Relaxed crystal structures

HgP2 (P43212), relaxed in HSE06:
{"group": "P4_32_12", "cell": {"a": 5.29, "c": 19.733}, "sites": [["Hg", "8b", 0.1329, 0.3461, 0.2036], ["P", "8b", 0.0211, 0.0166, 0.3744], ["P", "8b", 0.1882, 0.7059, 0.4345]]}

ZnAs2 (P43212), relaxed in HSE06:
{"group": "P4_32_12", "cell": {"a": 5.399, "c": 19.509}, "sites": [["Zn", "8b", 0.1412, 0.3494, 0.1987], ["As", "8b", -0.0027, 0.0183, 0.3739], ["As", "8b", 0.1744, 0.6884, 0.4444]]}

CdAs2 (P43212), relaxed in HSE06:
{"group": "P4_32_12", "cell": {"a": 5.647, "c": 20.762}, "sites": [["Cd", "8b", 0.1315, 0.3526, 0.2006], ["As", "8b", 0.0095, 0.0214, 0.3737], ["As", "8b", 0.184, 0.705, 0.4389]]}

ZnSb2 (P43212), relaxed in HSE06:
{"group": "P4_32_12", "cell": {"a": 5.961, "c": 21.277}, "sites": [["Zn", "8b", 0.1489, 0.3484, 0.1975], ["Sb", "8b", -0.0167, 0.0169, 0.374], ["Sb", "8b", 0.1637, 0.6729, 0.4502]]}
